Relaxed crystal structures

Ta4AgSe2 (I4/mmm), relaxed in r2SCAN+rVV10:
{"group": "I4/mmm", "cell": {"a": 3.386, "c": 22.098}, "sites": [["Ag", "2a", 0, 0, 0], ["Se", "4e", 0, 0, 0.4128], ["Ta", "4e", 0, 0, 0.1425], ["Ta", "4e", 0, 0, 0.2839]]}

AgMo7Te3Se11 (R3), relaxed in r2SCAN+rVV10:
{"group": "R3", "cell": {"a": 8.891, "c": 22.61}, "sites": [["Mo", "3a", 0, 0, 0.002], ["Mo", "9b", 0.1427, 0.4332, 0.003], ["Mo", "9b", 0.8534, 0.5667, 0.0036], ["Se", "3a", 0, 0, 0.4101], ["Se", "3a", 0, 0, 0.2633], ["Se", "9b", 0.1904, 0.2386, 0.074], ["Se", "9b", 0.4756, 0.0944, 0.0767], ["Se", "9b", 0.4781, 0.0973, 0.9302], ["Te", "9b", 0.1977, 0.247, 0.9201], ["Ag", "3a", 0, 0, 0.8299]]}

Ta4AgSe2 (P-4m2), relaxed in r2SCAN+rVV10:
{"group": "P-4m2", "cell": {"a": 3.33, "c": 12.226}, "sites": [["Ag", "1a", 0, 0, 0], ["Se", "2g", 0, 0.5, 0.1977], ["Ta", "2g", 0, 0.5, 0.6972], ["Ta", "2g", 0, 0.5, 0.4371]]}

Ta28AgTe4Se4 (P-42m), relaxed in r2SCAN+rVV10:
{"group": "P-42m", "cell": {"a": 6.735, "c": 16.158}, "sites": [["Ag", "1a", 0, 0, 0], ["Te", "4n", 0.2519, 0.2519, 0.1013], ["Se", "4n", 0.2515, 0.2515, 0.8685], ["Ta", "2g", 0, 0, 0.2008], ["Ta", "2h", 0.5, 0.5, 0.2067], ["Ta", "4m", 0, 0.5, 0.2039], ["Ta", "4n", 0.2503, 0.2503, 0.301], ["Ta", "4n", 0.2496, 0.2496, 0.6958], ["Ta", "2g", 0, 0, 0.3996], ["Ta", "2h", 0.5, 0.5, 0.4005], ["Ta", "4m", 0, 0.5, 0.3997], ["Ta", "4n", 0.2492, 0.2492, 0.5005]]}

Ta28AgTe4Se4 (Cmmm), relaxed in r2SCAN+rVV10:
{"group": "Cmmm", "cell": {"a": 9.546, "b": 9.512, "c": 16.396}, "sites": [["Ag", "2a", 0, 0, 0], ["Te", "8o", 0.2508, 0, 0.1101], ["Se", "8n", 0, 0.2512, 0.1351], ["Ta", "4k", 0, 0, 0.2051], ["Ta", "4l", 0, 0.5, 0.2114], ["Ta", "8m", 0.25, 0.25, 0.2083], ["Ta", "8o", 0.2504, 0, 0.3043], ["Ta", "8n", 0, 0.2497, 0.307], ["Ta", "4k", 0, 0, 0.4009], ["Ta", "4l", 0, 0.5, 0.402], ["Ta", "8m", 0.25, 0.25, 0.4012], ["Ta", "4h", 0.2491, 0, 0.5], ["Ta", "4j", 0, 0.2492, 0.5]]}

Ta35AgTe5Se5 (P4), relaxed in r2SCAN+rVV10:
{"group": "P4", "cell": {"a": 7.541, "c": 16.165}, "sites": [["Ag", "1a", 0, 0, -0.0104], ["Te", "4d", 0.0998, 0.3006, 0.1096], ["Te", "1b", 0.5, 0.5, 0.11], ["Ta", "1a", 0, 0, 0.2075], ["Ta", "4d", 0.3979, 0.1998, 0.2077], ["Ta", "4d", 0.0999, 0.3003, 0.304], ["Ta", "1b", 0.5, 0.5, 0.3036], ["Ta", "1a", 0, 0, 0.4016], ["Ta", "4d", 0.4, 0.2001, 0.4017], ["Ta", "4d", 0.0998, 0.2995, 0.5011], ["Ta", "1b", 0.5, 0.5, 0.5007], ["Ta", "1a", 0, 0, 0.6015], ["Ta", "4d", 0.4, 0.2001, 0.601], ["Ta", "4d", 0.1001, 0.3004, 0.698], ["Ta", "1b", 0.5, 0.5, 0.698], ["Ta", "1a", 0, 0, 0.8006], ["Ta", "4d", 0.3976, 0.2006, 0.7975], ["Se", "4d", 0.0999, 0.3021, 0.8748], ["Se", "1b", 0.5, 0.5, 0.8746]]}

Ta35AgTe5Se5 (I4), relaxed in r2SCAN+rVV10:
{"group": "I4", "cell": {"a": 7.536, "c": 32.804}, "sites": [["Ag", "2a", 0, 0, 0.0011], ["Te", "8c", 0.1014, 0.3041, 0.0491], ["Te", "2a", 0, 0, 0.5492], ["Ta", "2a", 0, 0, 0.0973], ["Ta", "8c", 0.3971, 0.2003, 0.0979], ["Ta", "8c", 0.0996, 0.3002, 0.1452], ["Ta", "2a", 0, 0, 0.6452], ["Ta", "2a", 0, 0, 0.1933], ["Ta", "8c", 0.4, 0.2001, 0.1933], ["Ta", "8c", 0.0996, 0.2997, 0.2423], ["Ta", "2a", 0, 0, 0.7424], ["Ta", "2a", 0, 0, 0.2921], ["Ta", "8c", 0.3995, 0.1994, 0.2919], ["Ta", "8c", 0.1002, 0.2996, 0.34], ["Ta", "2a", 0, 0, 0.8388], ["Ta", "2a", 0, 0, 0.3897], ["Ta", "8c", 0.3998, 0.1985, 0.3888], ["Se", "8c", 0.1016, 0.3002, 0.4277], ["Se", "2a", 0, 0, 0.9248]]}

AgW13Te4Se22 (R3), relaxed in r2SCAN+rVV10:
{"group": "R3", "cell": {"a": 12.034, "c": 22.083}, "sites": [["W", "3a", 0, 0, 0.001], ["W", "9b", 0.0795, 0.3126, 0.0041], ["W", "9b", 0.151, 0.6148, 0.0066], ["W", "9b", 0.3094, 0.2356, 0.0024], ["W", "9b", 0.5377, 0.1541, 0.0027], ["Te", "3a", 0, 0, 0.4258], ["Se", "3a", 0, 0, 0.2671], ["Se", "9b", 0.4116, 0.9785, 0.0801], ["Se", "9b", 0.4123, 0.9719, 0.9291], ["Se", "9b", 0.4866, 0.2828, 0.0771], ["Se", "9b", 0.4896, 0.2846, 0.9275], ["Se", "9b", 0.6443, 0.8987, 0.0803], ["Se", "9b", 0.635, 0.8936, 0.9287], ["Se", "9b", 0.8728, 0.8206, 0.0757], ["Te", "9b", 0.8641, 0.8109, 0.9178], ["Ag", "3a", 0, 0, 0.8305]]}

AgW19Te6Se32 (R3), relaxed in r2SCAN+rVV10:
{"group": "R3", "cell": {"a": 14.565, "c": 22.388}, "sites": [["W", "3a", 0, 0, 0.001], ["W", "9b", 0.0537, 0.4222, 0.0049], ["W", "9b", 0.1059, 0.8378, 0.0041], ["W", "9b", 0.2122, 0.6837, 0.0048], ["W", "9b", 0.2684, 0.1103, 0.0047], ["W", "9b", 0.417, 0.3704, 0.0044], ["W", "9b", 0.5242, 0.2082, 0.0074], ["Se", "3a", 0, 0, 0.4128], ["Se", "3a", 0, 0, 0.2634], ["Se", "9b", 0.3826, 0.084, 0.08], ["Se", "9b", 0.3901, 0.089, 0.9313], ["Se", "9b", 0.4372, 0.5111, 0.0791], ["Se", "9b", 0.4384, 0.5106, 0.9302], ["Te", "9b", 0.5376, 0.3517, 0.0896], ["Se", "9b", 0.5439, 0.3508, 0.9344], ["Se", "9b", 0.5949, 0.7714, 0.0789], ["Se", "9b", 0.592, 0.7696, 0.9305], ["Se", "9b", 0.7537, 0.0323, 0.0793], ["Se", "9b", 0.7511, 0.0346, 0.9295], ["Se", "9b", 0.8599, 0.8772, 0.0748], ["Te", "9b", 0.8481, 0.8662, 0.921], ["Ag", "3a", 0, 0, 0.8426]]}

AgW19Te6Se32 (R3), relaxed in r2SCAN+rVV10:
{"group": "R3", "cell": {"a": 14.556, "c": 21.342}, "sites": [["W", "3a", 0, 0, 0.008], ["W", "9b", 0.0522, 0.4185, 0.0044], ["W", "9b", 0.1051, 0.8412, 0.0071], ["W", "9b", 0.2135, 0.6864, 0.0026], ["W", "9b", 0.2642, 0.1075, 0.0078], ["W", "9b", 0.4155, 0.3665, 0.0037], ["W", "9b", 0.5233, 0.2079, 0.0069], ["Se", "3a", 0, 0, 0.4143], ["Se", "3a", 0, 0, 0.2577], ["Se", "9b", 0.3837, 0.0845, 0.0845], ["Se", "9b", 0.3844, 0.0896, 0.9282], ["Se", "9b", 0.4366, 0.5106, 0.0793], ["Te", "9b", 0.4396, 0.5094, 0.9147], ["Te", "9b", 0.5385, 0.3518, 0.0932], ["Se", "9b", 0.5443, 0.3503, 0.9302], ["Se", "9b", 0.5939, 0.7707, 0.0826], ["Se", "9b", 0.6, 0.7736, 0.9268], ["Se", "9b", 0.7531, 0.0326, 0.085], ["Se", "9b", 0.7576, 0.0346, 0.9278], ["Se", "9b", 0.8593, 0.8767, 0.085], ["Se", "9b", 0.8556, 0.8727, 0.9317], ["Ag", "3a", 0, 0, 0.8509]]}

Ta35AgTe5Se5 (P2), relaxed in r2SCAN+rVV10:
{"group": "P2", "cell": {"a": 7.546, "b": 16.108, "c": 7.542, "beta": 90}, "sites": [["Ag", "1a", 0, -0.0009, 0], ["Te", "2e", 0.2969, 0.1051, 0.0982], ["Se", "2e", 0.0986, 0.128, 0.6956], ["Te", "1d", 0.5, 0.1056, 0.5], ["Ta", "1a", 0, 0.2016, 0], ["Ta", "2e", 0.1982, 0.2036, 0.3987], ["Ta", "2e", 0.3962, 0.2038, 0.7988], ["Ta", "2e", 0.3006, 0.3005, 0.1002], ["Ta", "2e", 0.0999, 0.3033, 0.7002], ["Ta", "1d", 0.5, 0.3005, 0.5], ["Ta", "1a", 0, 0.3993, 0], ["Ta", "2e", 0.2005, 0.3996, 0.3997], ["Ta", "2e", 0.4005, 0.3988, 0.7999], ["Ta", "2e", 0.2993, 0.4991, 0.0995], ["Ta", "2e", 0.0996, 0.5002, 0.7008], ["Ta", "1d", 0.5, 0.4992, 0.5], ["Ta", "1a", 0, 0.6007, 0], ["Ta", "2e", 0.1995, 0.6002, 0.4002], ["Ta", "2e", 0.3996, 0.5993, 0.8], ["Ta", "2e", 0.2995, 0.6963, 0.0996], ["Ta", "2e", 0.1001, 0.6992, 0.6994], ["Ta", "1d", 0.5, 0.696, 0.5], ["Ta", "1a", 0, 0.7995, 0], ["Ta", "2e", 0.2028, 0.7957, 0.3966], ["Ta", "2e", 0.3994, 0.7959, 0.8005], ["Se", "2e", 0.3055, 0.8724, 0.1011], ["Te", "2e", 0.1029, 0.8951, 0.7007], ["Se", "1d", 0.5, 0.8717, 0.5]]}

Ta35AgTe5Se5 (P4), relaxed in r2SCAN+rVV10:
{"group": "P4", "cell": {"a": 7.547, "c": 15.843}, "sites": [["Ta", "1a", 0, 0, 0], ["Te", "4d", 0.1034, 0.3014, 0.1143], ["Te", "1b", 0.5, 0.5, 0.1179], ["Ag", "1a", 0, 0, 0.221], ["Ta", "4d", 0.401, 0.1981, 0.2137], ["Ta", "4d", 0.1022, 0.303, 0.3134], ["Ta", "1b", 0.5, 0.5, 0.3134], ["Ta", "1a", 0, 0, 0.413], ["Ta", "4d", 0.3988, 0.2015, 0.4131], ["Ta", "4d", 0.0999, 0.2992, 0.5136], ["Ta", "1b", 0.5, 0.5, 0.5141], ["Ta", "1a", 0, 0, 0.6183], ["Ta", "4d", 0.3993, 0.2, 0.6158], ["Ta", "4d", 0.1005, 0.3016, 0.7156], ["Ta", "1b", 0.5, 0.5, 0.7147], ["Ta", "1a", 0, 0, 0.8166], ["Ta", "4d", 0.398, 0.2004, 0.8161], ["Se", "4d", 0.0977, 0.2966, 0.8969], ["Se", "1b", 0.5, 0.5, 0.894]]}
